Relaxed surfaces of NaCs15Pd8I16Cl32 (Imm2)

Miller indices refer to the conventional cell with roughly a = 16.2 Å, b = 16.1 Å, c = 17.6 Å. A slab's termination, or an adsorbate's site, needn't be the most stable one. Unless it was free, the lattice is the bulk crystal's, which may come from another functional.

A (010) slab (64 Cl, 30 Cs, 32 I, 2 Na and 16 Pd atoms), relaxed in r2SCAN with the first 92 atoms held:
144
Lattice="16.66 0 0 0 17.8649 0 0 0 35.7298" pbc="T T F"
I 4.273 0.811 13.816
I 12.387 0.811 13.816
Na 0 0.907 13.816
I 4.267 3.648 13.816
I 12.393 3.648 13.816
Cs 8.33 4.459 13.816
Cs 0 4.697 13.816
Pd 4.218 6.712 13.816
Pd 12.442 6.712 13.816
Cs 8.33 8.946 13.816
Cs 0 8.989 13.816
I 4.269 9.76 13.816
I 12.391 9.76 13.816
I 4.266 12.59 13.816
I 12.394 12.59 13.816
Cs 8.33 13.383 13.816
Cs 0 13.608 13.816
Pd 4.24 15.631 13.816
Pd 12.42 15.631 13.816
Cs 8.33 17.852 13.816
Cl 2.574 6.718 15.45
Cl 5.858 6.71 15.453
Cl 10.802 6.71 15.453
Cl 14.086 6.718 15.45
Cl 2.602 15.644 15.451
Cl 5.88 15.62 15.457
Cl 10.78 15.62 15.457
Cl 14.058 15.644 15.451
Cl 1.608 2.125 15.98
Cl 15.052 2.125 15.98
Cl 1.648 11.172 16.171
Cl 15.012 11.172 16.171
Cl 6.695 2.21 16.288
Cl 9.965 2.21 16.288
Cl 6.695 11.17 16.434
Cl 9.965 11.17 16.434
Pd 0 2.184 17.649
Cs 4.171 0.004 17.843
Cs 12.489 0.004 17.843
I 0 5.288 17.804
I 0 8.121 17.804
Pd 0 11.143 17.802
I 0 14.214 17.828
I 0 17.033 17.785
Pd 8.33 2.211 17.928
Cs 4.194 4.462 17.863
Cs 12.466 4.462 17.863
I 8.33 5.282 17.902
I 8.33 8.101 17.945
Cs 4.159 8.936 17.887
Cs 12.501 8.936 17.887
Cs 4.136 13.395 17.867
Cs 12.524 13.395 17.867
I 8.33 14.22 17.926
I 8.33 17.054 17.926
Pd 8.33 11.116 18.081
Cl 1.635 2.238 19.296
Cl 15.025 2.238 19.296
Cl 1.635 11.142 19.442
Cl 15.025 11.142 19.442
Cl 6.682 2.24 19.559
Cl 9.978 2.24 19.559
Cl 6.722 11.057 19.749
Cl 9.938 11.057 19.749
Cl 2.45 6.688 20.273
Cl 5.728 6.711 20.279
Cl 10.932 6.711 20.279
Cl 14.21 6.688 20.273
Cl 2.472 15.643 20.277
Cl 14.188 15.643 20.277
Cl 5.756 15.65 20.279
Cl 10.904 15.65 20.279
Cs 0 0.014 21.914
Cs 8.33 0.057 21.914
I 4.061 0.827 21.914
I 12.598 0.827 21.914
I 4.064 3.658 21.914
I 12.596 3.658 21.914
Cs 0 4.451 21.914
Cs 8.33 4.675 21.914
Pd 4.09 6.699 21.914
Pd 12.57 6.699 21.914
Cs 0 8.919 21.914
I 4.057 9.744 21.914
I 12.603 9.744 21.914
Na 8.33 9.84 21.914
I 4.063 12.58 21.914
I 12.597 12.58 21.914
Cs 0 13.391 21.914
Cs 8.33 13.63 21.914
Pd 4.112 15.644 21.914
Pd 12.548 15.644 21.914
Cl 1.63 11.225 8.285
Cl 15.03 11.225 8.285
Cl 1.624 2.322 8.503
Cl 15.036 2.322 8.503
I 0 8.132 9.223
I 0 5.425 9.274
I 0 14.208 9.552
I 0 17.086 9.582
Pd 0 11.278 9.927
Cs 3.684 0.272 10.048
Cs 12.976 0.272 10.048
Cs 3.702 13.144 9.996
Cs 12.958 13.144 9.996
Pd 0 2.158 10.136
Cl 1.602 11.239 11.618
Cl 15.058 11.239 11.618
Cl 1.579 2.091 11.846
Cl 15.081 2.091 11.846
Cl 5.911 15.626 12.126
Cl 10.749 15.626 12.126
Cl 2.575 6.722 12.214
Cl 5.926 6.708 12.229
Cl 10.734 6.708 12.229
Cl 14.085 6.722 12.214
Cl 2.578 15.642 12.197
Cl 14.082 15.642 12.197
Cl 5.752 6.71 23.533
Cl 10.908 6.71 23.533
Cl 2.404 15.64 23.501
Cl 14.256 15.64 23.501
Cl 5.755 15.655 23.516
Cl 10.905 15.655 23.516
Cl 2.419 6.694 23.604
Cl 14.241 6.694 23.604
Cl 6.751 11.024 23.884
Cl 9.909 11.024 23.884
Cl 6.728 2.306 24.112
Cl 9.932 2.306 24.112
Pd 8.33 11.09 25.594
Cs 4.628 4.212 25.734
Cs 12.032 4.212 25.734
Cs 4.646 9.205 25.682
Cs 12.014 9.205 25.682
Pd 8.33 2.345 25.803
I 8.33 8.153 26.148
I 8.33 5.276 26.178
I 8.33 14.357 26.456
I 8.33 17.065 26.507
Cl 6.706 11.254 27.227
Cl 9.954 11.254 27.227
Cl 6.7 2.293 27.445
Cl 9.96 2.293 27.445

A (101) slab (32 Cl, 15 Cs, 16 I, 1 Na and 8 Pd atoms), relaxed in r2SCAN with the first 36 atoms held:
72
Lattice="14.6545 0 0 -5.7048 13.4985 0 0 0 30.4028" pbc="T T F"
Pd 8.956 3.778 12.174
Cl 3.608 4.727 13.221
Cl 6 8.335 13.221
Cl 1.722 1.999 13.318
Cl -1.277 8.602 13.295
Cl 7.778 11.134 13.318
Cl 0.53 11.326 13.295
Cl 8.988 1.788 13.365
Cl 10.802 4.523 13.365
Cs 12.651 1.328 13.632
Cs 5.328 1.352 13.649
Cs 9.778 8.064 13.649
Cs 2.321 8.177 13.799
I -3.191 11.832 14.131
I -0.242 5.092 14.202
I 4.165 11.74 14.202
I 7.119 4.996 14.274
I -1.969 6.237 16.135
I 2.438 12.884 16.135
I -4.915 12.974 16.063
I 5.387 6.145 16.204
Cs 2.613 3.128 16.707
Cs 9.928 3.134 16.679
Cs -0.295 9.912 16.727
Cs 7.085 9.874 16.707
Cl -1.067 2.677 16.949
Cl 6.069 13.439 16.949
Cl 6.277 2.589 16.999
Cl 9.009 6.709 16.999
Cl -3.864 9.452 17.01
Cl -1.261 13.378 17.01
Cl 1.65 6.661 17.06
Cl 3.456 9.386 17.06
Pd 6.3 0.606 18.196
Pd 13.606 0.695 18.156
Pd 10.844 7.46 18.196
I 12.335 1.538 8.117
I 10.651 2.654 10.044
Cs -1.996 6.157 10.785
Cs 2.501 12.94 10.785
Cs -4.935 12.988 10.802
Cl 1.742 6.009 10.939
Cl 4.093 9.555 10.939
Cl -3.181 9.825 10.931
Cl -1.338 12.603 10.931
Cl 7.098 3.011 11.005
Cl -0.134 3.202 10.962
Cl 8.939 5.789 11.005
Cl 5.948 12.376 10.962
Na 4.671 6.619 11.457
Pd 1.662 4.02 12.168
Pd 5.893 10.402 12.168
Pd -1.377 10.629 12.163
Pd 3.57 7.349 18.166
Cl 0.797 1.467 19.336
Cl 7.909 12.193 19.336
Cl 8.153 1.376 19.357
Cl 3.526 5.387 19.393
Cl 10.856 5.453 19.357
Cl -1.955 8.229 19.388
Cl 5.36 8.153 19.393
Cl 0.609 12.095 19.388
Cs -0.268 5.011 19.602
Cs 4.229 11.795 19.602
Cs -3.221 11.852 19.614
Cs 7.084 5.019 19.657
I 4.642 1.741 20.426
I 11.933 1.804 20.377
I 9.153 8.545 20.426
I 10.29 2.894 22.322
I 2.983 2.802 22.367
I 7.53 9.66 22.367

A (011) slab (32 Cl, 15 Cs, 16 I, 1 Na and 8 Pd atoms), relaxed in r2SCAN with the first 36 atoms held:
72
Lattice="14.6545 0 0 5.1845 13.7067 0 0 0 30.329" pbc="T T F"
Pd 14.661 4.976 12.183
Pd 9.841 11.952 12.183
Pd 7.44 5.14 12.31
Cl 11.982 0.141 13.336
Cl 4.371 11.157 13.336
Cl 4.638 0.226 13.391
Cl 1.852 4.258 13.391
Cl 14.626 6.942 13.402
Cl 11.667 11.224 13.402
Cl 9.312 4.479 13.506
Cl 7.484 7.125 13.506
Cs 8.317 0.648 13.681
Cs 0.978 0.676 13.674
Cs 3.549 7.55 13.681
I 12.824 3.666 14.227
I 15.331 10.593 14.203
I 7.966 10.698 14.227
I 5.462 3.774 14.28
Na 10.336 7.141 14.292
I 11.091 2.477 16.133
I 13.589 9.389 16.064
I 6.241 9.498 16.133
I 3.736 2.581 16.183
Cs 15.483 5.627 16.668
Cl 11.704 6.132 16.713
Cl 9.876 8.778 16.713
Cs 10.741 12.491 16.668
Cs 18.091 12.499 16.677
Cs 8.026 5.545 16.838
Cl 7.355 1.952 16.984
Cl 14.714 2.029 16.998
Cl 4.428 6.188 16.984
Cl 17.219 8.892 16.977
Cl 7.103 13.044 16.998
Cl 14.409 12.96 16.977
Pd 11.676 8.067 17.989
I 0.58 0.401 7.96
I 10.642 7.353 8.064
I 18.816 13 9.924
I 9.038 6.244 10.018
Cs 11.249 2.668 10.776
Cs 6.476 9.578 10.776
Cs 3.809 2.632 10.869
Cl 14.782 3.03 10.925
Cl 12.875 5.747 10.939
Cl 9.93 10.009 10.939
Cl 8.063 12.754 10.925
Cs 13.481 9.314 10.97
Cl 17.178 9.833 10.979
Cl 15.274 12.588 10.979
Cl 7.448 3.113 11.154
Cl 5.546 5.865 11.154
Pd 17.162 11.857 12.132
Pd 1.948 1.346 18.148
Pd 9.192 1.224 18.212
Pd 4.396 8.164 18.212
Cl 13.416 7.252 19.284
Cl 11.529 9.983 19.284
Cl 3.722 0.54 19.405
Cl 11.063 0.482 19.389
Cl 9.154 3.237 19.4
Cl 1.822 3.29 19.405
Cl 6.266 7.416 19.4
Cl 4.365 10.177 19.389
Cs 12.732 3.695 19.484
Cs 15.076 10.416 19.532
Cs 7.96 10.601 19.484
Cs 5.282 3.649 19.622
I 7.514 0.03 20.338
I 2.686 7.017 20.338
I 15.675 5.908 22.265
I 11.071 12.571 22.265

A (112) slab (64 Cl, 30 Cs, 32 I, 2 Na and 16 Pd atoms), relaxed in r2SCAN with the first 56 atoms held:
144
Lattice="14.6545 0 0 0.5203 23.229 0 0 0 29.8083" pbc="T T F"
Cl 6.52 11.119 12.907
Pd 6.492 8.803 12.999
Cs 2.837 5.727 13.116
Cs 10.171 5.746 13.144
Cl 13.844 6.296 13.138
Cl 6.44 6.483 13.067
Pd 13.87 8.613 13.12
Cl 13.898 10.931 13.109
Cs 10.299 11.574 13.129
Cs 3.133 17.38 13.143
Cs 10.448 17.361 13.122
Cl 14.108 17.891 13.112
Cl 6.797 17.993 13.109
Pd 14.126 20.212 13.101
Pd 6.82 20.309 13.088
Cl 14.146 22.525 13.092
Cl 6.838 22.628 13.098
Cs 10.576 23.148 13.143
Cs 2.842 11.557 13.316
Cs 3.115 23.171 13.299
I 12.968 2.805 14.279
I 5.64 2.933 14.305
I 13.206 14.433 14.287
I 5.907 14.548 14.297
Cl 1.05 8.611 14.538
Cl 8.299 8.786 14.457
Cl 1.298 20.206 14.521
Cl 8.656 20.297 14.499
Cl 1.93 2.963 15.304
Cl 9.529 14.485 15.27
Cl 2.17 14.558 15.297
Cl 9.333 2.768 15.356
I 11.984 8.619 15.515
I 4.686 8.735 15.527
I 12.251 20.23 15.5
I 4.963 20.332 15.533
Cl 11.249 0.432 16.727
Cl 3.736 0.643 16.733
Pd 11.205 2.75 16.728
Pd 3.772 2.956 16.704
Cl 11.192 5.071 16.746
Cl 3.804 5.276 16.675
Cs 0.144 5.796 16.688
Cs 7.467 5.807 16.661
Cs 7.606 11.637 16.681
Cs 14.88 11.615 16.718
Cl 3.976 12.238 16.726
Cl 11.311 12.155 16.718
Pd 11.365 14.473 16.683
Pd 4.011 14.556 16.706
Cl 11.388 16.789 16.66
Cl 4.04 16.872 16.685
Cs 7.722 17.422 16.667
Cs 15.027 17.433 16.664
Cs 7.834 23.207 16.658
Na 14.101 0.012 17.392
Cl 14.634 2.771 8.33
I 2.371 8.545 8.317
Cl 7.278 2.86 8.355
I 9.912 8.62 8.39
Cl 14.913 14.384 8.389
I 2.781 20.158 8.402
I 10.114 20.221 8.388
Cl 7.345 14.342 8.485
Cl 9.445 16.708 9.563
Cs 5.57 0.116 9.706
Cs 12.924 0.062 9.689
Cl 1.879 0.467 9.742
Cl 9.179 0.527 9.704
Cl 1.909 5.085 9.652
Cl 9.237 5.147 9.693
Cs 12.998 5.564 9.681
Cs 5.638 5.664 9.669
Cs 13.184 11.623 9.672
Pd 9.301 14.413 9.748
Cl 2.278 16.626 9.717
Cs 5.867 17.247 9.69
Cs 13.321 17.183 9.682
Pd 1.808 2.781 9.763
Pd 9.121 2.84 9.766
Cl 2.055 12.012 9.779
Cl 9.256 12.101 9.822
Pd 2.107 14.31 9.791
Na 6.37 12.353 10.276
I 8.229 8.68 10.626
I 0.89 8.559 10.674
I 1.203 20.192 10.718
I 8.528 20.25 10.694
Cl 11.305 14.419 10.915
Cl 11.061 2.823 11.038
Cl 4.104 14.221 10.991
Cl 3.731 2.808 11.059
Cl 4.651 8.774 11.593
Cl 12.024 8.624 11.695
Cl 12.294 20.22 11.654
Cl 4.974 20.316 11.668
I 0.09 2.802 12.018
I 7.424 2.895 12.043
I 0.35 14.397 12.02
I 7.717 14.583 12.088
I 3.125 20.428 17.718
I 10.208 8.659 17.773
I 2.903 8.773 17.784
I 10.45 20.278 17.76
Cl 13.076 2.696 18.13
Cl 5.626 2.945 18.135
Cl 5.841 14.55 18.149
Cl 13.183 14.476 18.144
Cl 14.095 20.573 18.581
Cl 6.57 8.721 18.779
Cl 13.893 8.776 18.788
Cl 6.789 20.342 18.772
I 9.454 2.867 19.077
I 2.109 3.02 19.11
I 9.63 14.505 19.066
I 2.299 14.623 19.097
Pd 1.316 20.544 19.936
Cl 1.281 22.862 19.86
Cs 4.638 6.002 20.112
Cs 11.996 5.951 20.127
Cl 8.392 6.386 20.123
Cl 1.078 6.488 20.141
Pd 8.499 8.696 20.064
Pd 1.176 8.792 20.066
Cl 8.434 11.009 20.136
Cl 1.097 11.107 20.135
Cs 4.719 11.499 20.134
Cs 12.176 17.548 20.063
Cs 4.77 17.694 20.103
Cl 8.587 17.999 20.117
Cl 1.163 18.242 20.098
Pd 8.716 20.304 20.055
Cl 8.654 22.617 20.136
Cs 4.963 23.165 20.092
Cs 12.001 11.44 20.16
Cs 12.127 23.051 20.311
I 7.921 2.886 21.432
I 8.052 14.527 21.387
I 0.712 14.692 21.407
Cl 3.103 20.543 21.418
I 0.579 3.05 21.473
Cl 10.336 8.677 21.489
Cl 3.015 8.785 21.483
Cl 10.542 20.259 21.496
